Relaxed surfaces of TaLu2AlC2 (P63/mmc)

Miller indices refer to the conventional cell with roughly a = 3.3 Å, c = 20.6 Å. A slab's termination, or an adsorbate's site, needn't be the most stable one. Unless it was free, the lattice is the bulk crystal's, which may come from another functional.

A (10-19) slab (12 Al, 24 C, 24 Lu and 12 Ta atoms), relaxed in r2SCAN with the first 40 atoms held:
72
Lattice="3.2848 0 0 1.6424 32.8463 0 0 0 29.9001" pbc="T T F"
Ta 3.285 8.455 12.033
C 1.642 9.979 12.417
Al 3.285 16.112 12.479
Lu 3.285 28.363 12.585
C 3.285 26.033 12.714
Lu 3.285 11.57 12.882
Ta 3.285 23.769 12.924
Lu 1.642 3.122 12.966
C 3.285 21.505 13.135
Lu 3.285 19.175 13.263
C 3.285 4.713 13.432
Al 3.285 31.426 13.37
Ta 1.642 6.237 13.815
C 3.285 7.762 14.199
Al 1.642 13.895 14.261
Lu 1.642 26.146 14.367
C 1.642 23.815 14.496
Lu 3.285 0.904 14.748
Lu 1.642 9.353 14.664
Ta 1.642 21.552 14.706
C 1.642 19.288 14.917
Lu 1.642 16.958 15.045
C 1.642 2.495 15.214
Al 1.642 29.209 15.152
Ta 3.285 4.02 15.597
C 1.642 5.544 15.981
Al 3.285 11.677 16.043
Lu 3.285 23.928 16.15
C 3.285 21.598 16.278
Lu 3.285 7.135 16.447
Ta 3.285 19.334 16.488
Lu 3.285 31.533 16.53
C 3.285 17.071 16.699
Lu 3.285 14.741 16.827
Al 3.285 26.992 16.934
C 3.285 0.278 16.996
Ta 1.642 1.802 17.379
C 3.285 3.327 17.763
Al 1.642 9.46 17.825
Lu 1.642 21.711 17.932
Lu 3.285 9.938 7.6
C 1.642 11.444 8.134
Ta 3.285 12.828 8.721
C 1.642 14.372 8.893
Lu 3.285 15.96 9.164
Lu 1.642 7.599 9.365
Lu 3.285 23.669 9.609
C 3.285 9.16 9.836
C 3.285 25.797 9.875
Ta 1.642 10.639 10.306
C 3.285 12.224 10.683
Al 1.642 17.888 10.989
Ta 1.642 25.84 11.13
Lu 3.285 5.351 11.191
Lu 1.642 13.866 11.196
C 1.642 23.707 11.309
Lu 1.642 21.384 11.463
C 1.642 6.925 11.628
C 1.642 19.391 18.062
Lu 1.642 4.876 18.25
Ta 1.642 17.15 18.22
C 1.642 14.841 18.388
Al 1.642 25.075 18.463
Lu 1.642 12.525 18.712
Al 3.285 7.729 19.317
Lu 3.285 19.514 19.728
C 3.285 17.198 19.862
Ta 3.285 15.061 20.022
Al 3.285 23.264 19.993
C 1.642 15.099 21.273
Al 1.642 21.554 21.308
Lu 1.642 17.225 21.532

A (10-15) slab (10 Al, 20 C, 20 Lu and 10 Ta atoms), relaxed in r2SCAN with the first 37 atoms held:
60
Lattice="3.2848 0 0 1.6424 25.0138 0 0 0 31.2304" pbc="T T F"
C 3.285 6.353 12.051
C 1.642 21.732 12.307
Lu 3.285 23.389 12.3
Lu 3.285 16.933 12.448
C 1.642 18.59 12.441
Ta 3.285 20.161 12.374
C 1.642 8.955 12.697
Lu 3.285 4.156 12.838
Al 3.285 0.996 12.959
Ta 1.642 6.845 13.544
Al 3.285 12.694 14.129
Lu 3.285 9.534 14.25
C 1.642 4.735 14.391
C 3.285 20.114 14.647
Lu 1.642 21.772 14.64
Ta 1.642 18.543 14.714
Lu 1.642 15.315 14.788
C 3.285 16.973 14.781
C 3.285 7.337 15.037
Lu 1.642 2.538 15.178
Al 3.285 24.392 15.299
Ta 3.285 5.228 15.884
Al 1.642 11.077 16.469
Lu 1.642 7.917 16.59
C 3.285 3.118 16.731
C 1.642 18.496 16.987
Lu 3.285 20.154 16.98
Lu 3.285 13.697 17.128
C 1.642 15.355 17.121
Ta 3.285 16.926 17.054
C 1.642 5.72 17.377
Lu 3.285 0.921 17.518
Al 1.642 22.775 17.639
Ta 1.642 3.61 18.224
Al 3.285 9.459 18.809
Lu 3.285 6.299 18.93
C 1.642 1.5 19.071
Lu 1.642 1.546 7.473
Lu 3.285 20.327 7.703
C 1.642 24.952 7.681
C 1.642 21.929 7.792
Ta 3.285 23.426 7.957
Lu 3.285 7.71 8.317
Al 3.285 3.974 8.521
C 1.642 8.078 9.796
Lu 3.285 0.123 10.035
C 3.285 23.408 10.008
Lu 1.642 18.59 10.069
C 3.285 20.222 10.066
Ta 1.642 21.774 10.093
Lu 1.642 5.763 10.44
Al 1.642 2.699 10.497
Ta 3.285 8.316 11.383
C 3.285 4.11 19.733
Ta 3.285 2.146 20.38
Al 1.642 8.231 20.642
Lu 1.642 4.715 21.353
C 1.642 2.349 21.956
Al 3.285 7.032 22.386
Lu 3.285 2.563 23.461

A (10-16) slab (10 Al, 20 C, 20 Lu and 10 Ta atoms), relaxed in r2SCAN with the first 36 atoms held:
60
Lattice="3.2848 0 0 0 26.7341 0 0 0 30.4105" pbc="T T F"
Lu 1.642 1.669 11.999
C 0 6.462 12.279
Lu 1.642 14.43 12.729
Ta 0 4.286 12.938
C 0 16.082 12.867
Ta 1.642 17.653 12.938
C 0 19.223 13.008
Lu 1.642 20.875 13.147
C 0 2.11 13.597
Lu 1.642 6.903 13.877
Al 1.642 10.061 14.033
Al 0 23.428 14.033
Lu 0 26.587 14.188
C 1.642 4.645 14.468
Lu 0 12.614 14.918
Ta 1.642 2.469 15.127
C 1.642 14.266 15.057
Ta 0 15.837 15.127
C 1.642 17.407 15.198
Lu 0 19.059 15.336
C 1.642 0.294 15.786
Lu 0 5.086 16.066
Al 0 8.245 16.222
Al 1.642 21.612 16.222
Lu 1.642 24.77 16.378
C 0 2.829 16.658
Lu 1.642 10.798 17.108
C 0 12.45 17.246
Ta 0 0.653 17.317
Ta 1.642 14.02 17.317
C 0 15.591 17.387
Lu 1.642 17.243 17.526
C 0 25.211 17.976
Lu 1.642 3.27 18.256
Al 1.642 6.429 18.412
Al 0 19.796 18.412
Lu 1.642 5.807 7.83
Lu 1.642 18.218 8.299
C 0 19.802 8.528
Lu 1.642 24.44 8.634
C 0 22.825 8.693
Ta 1.642 21.279 8.828
C 0 5.886 9.348
Lu 0 3.463 9.7
Al 0 26.705 10.009
Lu 0 16.282 10.507
C 1.642 17.905 10.644
Ta 0 19.449 10.809
Ta 1.642 5.939 10.921
C 1.642 21.074 10.868
Lu 0 22.79 11.053
C 1.642 3.911 11.358
Al 1.642 25.264 11.824
C 1.642 1.017 18.865
Ta 1.642 25.739 19.336
Al 0 5.046 20.13
Lu 0 1.479 20.533
C 0 25.802 20.922
Al 1.642 3.701 21.764
Lu 1.642 25.879 22.441

A (10-17) slab (12 Al, 24 C, 24 Lu and 12 Ta atoms), relaxed in r2SCAN with the first 41 atoms held:
72
Lattice="3.2848 0 0 1.6424 28.6341 0 0 0 30.5355" pbc="T T F"
C 1.642 9.268 11.973
Lu 3.285 21.619 12.049
Ta 3.285 10.829 12.163
Lu 3.285 0.039 12.277
C 1.642 12.389 12.354
Lu 3.285 14.026 12.618
Al 3.285 3.176 12.674
C 1.642 26.377 12.694
Ta 1.642 24.157 13.185
Al 1.642 16.504 13.696
C 1.642 21.937 13.676
Lu 1.642 5.654 13.753
C 3.285 7.29 14.017
Lu 1.642 19.641 14.093
Ta 1.642 8.851 14.207
Lu 3.285 26.694 14.321
C 3.285 10.411 14.398
Al 1.642 1.197 14.718
Lu 1.642 12.048 14.662
C 3.285 24.398 14.739
Ta 3.285 22.178 15.229
Al 3.285 14.525 15.741
C 3.285 19.959 15.72
Lu 3.285 3.675 15.797
C 1.642 5.312 16.061
Lu 3.285 17.663 16.138
Ta 3.285 6.872 16.252
C 1.642 8.433 16.442
Lu 1.642 24.716 16.366
Lu 3.285 10.069 16.706
C 1.642 22.42 16.783
Al 1.642 27.853 16.763
Ta 1.642 20.2 17.274
Lu 1.642 1.697 17.841
Al 1.642 12.547 17.785
C 1.642 17.98 17.764
C 3.285 3.333 18.105
Lu 1.642 15.684 18.182
Ta 1.642 4.894 18.296
Lu 3.285 22.738 18.41
C 3.285 6.454 18.486
Lu 3.285 11.74 7.581
C 1.642 13.302 7.923
Ta 3.285 14.75 8.33
C 1.642 16.303 8.306
Lu 3.285 17.915 8.37
Lu 1.642 9.647 9.632
C 3.285 11.255 9.901
Al 1.642 20.085 9.897
Lu 1.642 23.58 9.944
C 1.642 25.741 9.883
Ta 1.642 12.781 10.176
C 3.285 14.402 10.353
Lu 1.642 16.093 10.655
Ta 3.285 25.965 11.122
Al 3.285 18.497 11.63
C 3.285 23.885 11.583
Lu 3.285 7.638 11.716
Al 3.285 26.146 18.509
Lu 1.642 8.044 18.785
C 3.285 20.457 18.827
Ta 3.285 18.258 19.263
Al 3.285 10.824 19.56
C 3.285 15.999 19.716
Al 1.642 24.573 20.238
Lu 3.285 13.744 20.315
Lu 1.642 20.794 20.468
C 1.642 18.514 20.888
Ta 1.642 16.419 21.31
Al 3.285 23.038 21.761
C 3.285 16.608 22.547
Lu 3.285 18.749 22.546
